Relaxed structures from a DFT study of these cases:
- As in place of one Ru atom in the top plane of the stepped Ru(10-15) surface
- As in place of one Ru atom 0.8 Å below the stepped Ru(10-15) surface
- As in place of one Ru atom 2.3 Å below the stepped Ru(10-15) surface
- As in place of one Ru atom 3.9 Å below the stepped Ru(10-15) surface

They can include metastable forms, forms that only their symmetry keeps from distorting, and reference structures, such as a clean host or a free molecule. Many lattices were held, and may come from another functional. Learned potentials proposed many of the starting structures, and made any amorphous part.

A slab (1 As and 77 Ru atoms), relaxed in rev-vdW-DF2 with the first 21 atoms held:
78
Lattice="12.5576 0 0 -0.8766 8.0795 0 0 0 23.3" pbc="T T F"
Ru 1.042 0.113 5.5
Ru 0.75 2.806 5.5
Ru 0.458 5.499 5.5
Ru 6.737 2.093 5.634
Ru 6.444 4.787 5.634
Ru 6.152 7.48 5.634
Ru 11.262 1.222 6.303
Ru 10.97 3.915 6.303
Ru 10.678 6.608 6.303
Ru 4.691 0.509 6.437
Ru 4.399 3.202 6.437
Ru 4.107 5.895 6.437
Ru 8.925 2.331 7.106
Ru 8.632 5.024 7.106
Ru 8.34 7.717 7.106
Ru 2.354 1.618 7.24
Ru 2.061 4.311 7.24
Ru 1.769 7.004 7.24
Ru 6.879 0.746 7.909
Ru 6.587 3.439 7.909
Ru 6.295 6.133 7.909
Ru 0.292 0.03 7.945
Ru 0.003 2.724 7.945
Ru -0.29 5.416 7.945
Ru 4.541 1.851 8.666
Ru 4.239 4.546 8.657
Ru 3.955 7.246 8.666
Ru 10.531 1.144 8.795
Ru 10.239 3.836 8.794
Ru 9.946 6.53 8.793
Ru 2.497 0.27 9.495
Ru 2.206 2.964 9.495
Ru 1.912 5.656 9.495
Ru 8.196 2.255 9.613
Ru 7.904 4.946 9.619
Ru 7.612 7.638 9.614
Ru 0.144 1.376 10.251
Ru -0.138 4.073 10.253
Ru -0.437 6.764 10.251
Ru 6.142 0.666 10.443
Ru 5.855 3.355 10.418
Ru 5.562 6.057 10.417
Ru 10.376 2.485 11.096
Ru 10.082 5.183 11.094
Ru 9.793 7.88 11.094
Ru 3.794 1.77 11.231
Ru 3.509 4.467 11.237
Ru 3.209 7.162 11.23
Ru 8.344 0.906 11.9
Ru 8.047 3.597 11.908
Ru 7.755 6.293 11.906
Ru 1.76 0.19 12.031
Ru 1.459 2.884 12.02
Ru 1.168 5.576 12.021
Ru 6.002 2.025 12.701
Ru 5.714 4.707 12.651
Ru 5.419 7.387 12.7
Ru 11.992 1.303 12.809
Ru 11.698 3.997 12.806
Ru 11.4 6.693 12.81
Ru 3.935 0.425 13.548
Ru 3.619 3.118 13.508
Ru 3.33 5.805 13.508
Ru 9.615 2.411 13.661
Ru 9.328 5.1 13.654
Ru 9.033 7.79 13.66
Ru 1.56 1.529 14.241
Ru 1.261 4.225 14.229
Ru 0.968 6.918 14.241
Ru 7.554 0.819 14.371
Ru 7.36 3.485 14.358
Ru 7.06 6.253 14.358
Ru 11.86 2.655 14.955
Ru 11.567 5.341 14.958
Ru 11.282 8.043 14.958
Ru 5.327 1.887 15.14
Ru 4.732 7.378 15.139
As 5.07 4.636 15.162

A slab (1 As and 77 Ru atoms), relaxed in rev-vdW-DF2 with the first 21 atoms held:
78
Lattice="12.5576 0 0 -0.8766 8.0795 0 0 0 23.3" pbc="T T F"
Ru 1.042 0.113 5.5
Ru 0.75 2.806 5.5
Ru 0.458 5.499 5.5
Ru 6.737 2.093 5.634
Ru 6.444 4.787 5.634
Ru 6.152 7.48 5.634
Ru 11.262 1.222 6.303
Ru 10.97 3.915 6.303
Ru 10.678 6.608 6.303
Ru 4.691 0.509 6.437
Ru 4.399 3.202 6.437
Ru 4.107 5.895 6.437
Ru 8.925 2.331 7.106
Ru 8.632 5.024 7.106
Ru 8.34 7.717 7.106
Ru 2.354 1.618 7.24
Ru 2.061 4.311 7.24
Ru 1.769 7.004 7.24
Ru 6.879 0.746 7.909
Ru 6.587 3.439 7.909
Ru 6.295 6.133 7.909
Ru 0.291 0.03 7.952
Ru 0 2.723 7.953
Ru -0.291 5.416 7.952
Ru 4.531 1.854 8.652
Ru 4.24 4.55 8.658
Ru 3.949 7.239 8.657
Ru 10.532 1.143 8.794
Ru 10.239 3.838 8.794
Ru 9.944 6.529 8.799
Ru 2.493 0.271 9.492
Ru 2.2 2.961 9.493
Ru 1.915 5.656 9.499
Ru 8.192 2.252 9.615
Ru 7.896 4.946 9.607
Ru 7.604 7.636 9.608
Ru 0.146 1.376 10.263
Ru -0.148 4.07 10.262
Ru -0.438 6.764 10.259
Ru 6.136 0.671 10.409
Ru 5.845 3.354 10.408
Ru 5.557 6.051 10.428
Ru 10.373 2.49 11.09
Ru 10.076 5.183 11.097
Ru 9.783 7.871 11.096
Ru 3.794 1.771 11.241
Ru 3.501 4.463 11.228
Ru 3.209 7.162 11.229
Ru 8.341 0.903 11.888
Ru 8.048 3.601 11.888
Ru 7.727 6.288 11.915
Ru 1.757 0.188 12.014
Ru 1.468 2.883 12.017
Ru 1.172 5.576 12.015
Ru 6.004 2.014 12.687
Ru 5.716 4.7 12.652
Ru 5.423 7.405 12.652
Ru 11.974 1.292 12.832
Ru 11.684 4.004 12.835
Ru 11.397 6.689 12.839
Ru 3.342 5.81 13.518
Ru 3.929 0.426 13.557
Ru 3.636 3.117 13.559
Ru 9.377 5.073 13.634
Ru 9.078 7.829 13.633
Ru 9.636 2.409 13.65
Ru 1.573 1.533 14.224
Ru 1.284 4.225 14.227
Ru 1.008 6.914 14.228
Ru 7.563 0.893 14.357
Ru 7.285 3.446 14.357
As 7.179 6.226 14.519
Ru 11.891 2.655 14.978
Ru 11.627 5.352 14.991
Ru 11.338 8.045 14.988
Ru 5.321 1.938 15.127
Ru 5.083 4.652 15.071
Ru 4.801 7.316 15.07

A slab (1 As and 77 Ru atoms), relaxed in rev-vdW-DF2 with the first 21 atoms held:
78
Lattice="12.5576 0 0 -0.8766 8.0795 0 0 0 23.3" pbc="T T F"
Ru 1.042 0.113 5.5
Ru 0.75 2.806 5.5
Ru 0.458 5.499 5.5
Ru 6.737 2.093 5.634
Ru 6.444 4.787 5.634
Ru 6.152 7.48 5.634
Ru 11.262 1.222 6.303
Ru 10.97 3.915 6.303
Ru 10.678 6.608 6.303
Ru 4.691 0.509 6.437
Ru 4.399 3.202 6.437
Ru 4.107 5.895 6.437
Ru 8.925 2.331 7.106
Ru 8.632 5.024 7.106
Ru 8.34 7.717 7.106
Ru 2.354 1.618 7.24
Ru 2.061 4.311 7.24
Ru 1.769 7.004 7.24
Ru 6.879 0.746 7.909
Ru 6.587 3.439 7.909
Ru 6.295 6.133 7.909
Ru 0.29 0.027 7.945
Ru -0.003 2.725 7.945
Ru -0.291 5.417 7.949
Ru 4.538 1.853 8.66
Ru 4.245 4.548 8.66
Ru 3.954 7.241 8.662
Ru 10.532 1.142 8.817
Ru 10.239 3.833 8.789
Ru 9.946 6.534 8.79
Ru 2.498 0.269 9.49
Ru 2.204 2.965 9.49
Ru 1.915 5.657 9.492
Ru 8.19 2.252 9.619
Ru 7.891 4.942 9.606
Ru 7.608 7.64 9.618
Ru 0.161 1.379 10.221
Ru -0.143 4.071 10.243
Ru -0.435 6.762 10.243
Ru 6.152 0.665 10.434
Ru 5.85 3.36 10.425
Ru 5.552 6.049 10.425
Ru 10.365 2.492 11.096
Ru 10.068 5.181 11.073
Ru 9.782 7.869 11.096
Ru 3.79 1.771 11.237
Ru 3.499 4.455 11.232
Ru 3.204 7.17 11.233
Ru 8.346 0.907 11.914
Ru 8.047 3.592 11.907
Ru 7.749 6.294 11.904
Ru 1.777 0.16 12.017
Ru 1.478 2.913 12.019
Ru 1.167 5.574 12.017
Ru 5.999 2.013 12.696
Ru 5.707 4.707 12.695
Ru 5.418 7.394 12.692
As 11.995 1.305 12.751
Ru 11.685 4.067 12.805
Ru 11.41 6.615 12.805
Ru 3.914 0.424 13.547
Ru 3.624 3.118 13.546
Ru 3.339 5.807 13.533
Ru 9.354 5.103 13.609
Ru 9.559 2.434 13.733
Ru 8.986 7.752 13.73
Ru 1.6 1.534 14.223
Ru 1.271 4.239 14.236
Ru 0.984 6.899 14.235
Ru 7.549 0.817 14.373
Ru 7.262 3.498 14.367
Ru 6.971 6.217 14.365
Ru 11.796 2.629 14.892
Ru 11.215 8.047 14.889
Ru 11.601 5.348 14.999
Ru 5.308 1.937 15.12
Ru 5.022 4.631 15.117
Ru 4.724 7.319 15.112

A slab (1 As and 77 Ru atoms), relaxed in rev-vdW-DF2 with the first 21 atoms held:
78
Lattice="12.5576 0 0 -0.8766 8.0795 0 0 0 23.3" pbc="T T F"
Ru 1.042 0.113 5.5
Ru 0.75 2.806 5.5
Ru 0.458 5.499 5.5
Ru 6.737 2.093 5.634
Ru 6.444 4.787 5.634
Ru 6.152 7.48 5.634
Ru 11.262 1.222 6.303
Ru 10.97 3.915 6.303
Ru 10.678 6.608 6.303
Ru 4.691 0.509 6.437
Ru 4.399 3.202 6.437
Ru 4.107 5.895 6.437
Ru 8.925 2.331 7.106
Ru 8.632 5.024 7.106
Ru 8.34 7.717 7.106
Ru 2.354 1.618 7.24
Ru 2.061 4.311 7.24
Ru 1.769 7.004 7.24
Ru 6.879 0.746 7.909
Ru 6.587 3.439 7.909
Ru 6.295 6.133 7.909
Ru -0.002 2.728 7.948
Ru -0.294 5.413 7.949
Ru 0.294 0.029 7.951
Ru 4.239 4.548 8.625
Ru 4.536 1.853 8.653
Ru 3.951 7.243 8.654
Ru 10.521 1.142 8.796
Ru 10.237 3.836 8.798
Ru 9.944 6.531 8.795
Ru 2.487 0.271 9.489
Ru 2.194 2.967 9.483
Ru 1.901 5.652 9.485
Ru 8.179 2.263 9.626
Ru 7.895 4.944 9.619
Ru 7.6 7.626 9.625
Ru 0.138 1.372 10.252
Ru -0.145 4.071 10.253
Ru -0.441 6.767 10.251
Ru 6.139 0.666 10.438
Ru 5.867 3.344 10.43
Ru 5.569 6.071 10.429
Ru 10.369 2.487 11.092
Ru 10.077 5.181 11.094
Ru 9.786 7.876 11.096
Ru 3.807 1.716 11.236
As 3.501 4.469 11.246
Ru 3.209 7.224 11.236
Ru 8.34 0.905 11.912
Ru 8.056 3.603 11.91
Ru 7.763 6.289 11.908
Ru 1.75 0.19 12.021
Ru 1.431 2.878 12.037
Ru 1.137 5.574 12.038
Ru 6.015 2.014 12.712
Ru 5.719 4.708 12.731
Ru 5.431 7.404 12.711
Ru 11.995 1.314 12.816
Ru 11.687 3.995 12.835
Ru 11.412 6.682 12.818
Ru 3.926 0.427 13.551
Ru 9.633 2.403 13.648
Ru 3.646 3.119 13.573
Ru 3.355 5.816 13.568
Ru 9.339 5.105 13.652
Ru 9.05 7.798 13.651
Ru 1.564 1.538 14.243
Ru 0.982 6.91 14.245
Ru 1.264 4.224 14.258
Ru 7.554 0.821 14.383
Ru 7.292 3.515 14.375
Ru 6.997 6.21 14.374
Ru 11.878 2.648 14.983
Ru 11.585 5.355 14.983
Ru 11.282 8.041 14.967
Ru 5.322 1.94 15.127
Ru 5.047 4.636 15.133
Ru 4.738 7.325 15.126
